Relaxed structures: Ni13In9 with Fe on 4 of 13 Ni sites and Zn on 4 of 9 In sites

The cell and atoms relaxed within their starting symmetry. The learned potential PET-MAD chose the sites of any additives.

The crystal (Fe4In5Ni9Zn4), relaxed in r2SCAN:
22
Lattice="6.4566 0.0163 -0.0972 -1.3824 6.4463 0.0019 -2.6503 -3.2472 7.3234" pbc="T T T"
Fe 4.598 1.754 0.052
Fe 3.936 -0.462 1.126
Ni 0.677 2.272 1.121
In 4.957 4.219 1.166
Zn 1.548 0.039 1.792
Fe 3.24 2.129 2.043
Zn -0.81 0.823 2.403
In 1.362 4.098 2.757
Ni 5.12 -1.487 3.344
Ni -0.887 3.036 3.434
Fe 3.352 0.235 3.55
Ni 1.274 1.57 3.634
Zn 0.846 -0.989 4.539
Ni -0.909 0.723 4.783
In 3.551 2.663 4.876
In 0.266 2.764 5.739
In -2.377 -1.004 5.905
Ni 2.068 0.711 5.877
Ni -0.27 -2.343 7.023
Zn -0.054 0.126 7.103
Ni 3.731 -3.203 7.223
Ni -1.984 1.574 7.243
